Ta5Ru7 (P-3m1)

Ta5Ru7 was derived from Ti5Co7 (P-3m1; itself a constructed crystal) by replacing Co by Ru, then replacing Ti by Ta.

How was it computed?
r2SCAN: meta-GGA DFT (VASP), gave the structure
PET-OMat-S: machine-learned potential, relaxed for itself

Computing times, on virtual CPUs of a shared Intel Xeon server
Method | k-points | One run
r2SCAN (VASP) | 7×7×4 | not given
r2SCAN (GPAW) | 7×7×4 | 15 min on 8 CPUs
MS0 (VASP) | 7×7×4 | not given
PET-OMat-S | n/a | under 1 s on 1 CPU
One run is the wall time to compute the 12-atom cell from scratch, at fixed geometry with those k-points, plus any analysis of its bands, orbitals and charges, which differs between methods.

A machine-learned potential finds that this structure, once disturbed, distorts and gains at least 29 meV per atom. The density of states is a broadened average over interpolated bands, and can be 20% or more from the value at the Fermi level itself.

Where are the atoms?
Trigonal, P-3m1 (No. 164), with a = 5.189 Å, c = 8.092 Å
Ta 1a (0, 0, 0), 2d (1/3, 2/3, 0.068), 2d (1/3, 2/3, 0.443)
Ru 1b (0, 0, 1/2), 6i (0.3481, 0.1741, 0.251)

What is known of its stability?
At 0 K, PET-OMat-S finds it unstable, with imaginary vibration at the zone centre (down to 79i cm⁻¹).

What does the calculation predict?
Formation energy (eV/atom): r2SCAN gives −0.149, PET-OMat-S gives −0.132
Volume per atom (Å³): r2SCAN gives 15.73, PET-OMat-S gives 15.96
Bulk modulus (GPa): PET-OMat-S gives 246
Density of states within 0.4 eV of E_F (states/eV per atom): r2SCAN gives 1.03

It has no band gap in r2SCAN, and the states at the Fermi level are mainly Ru d and Ta d.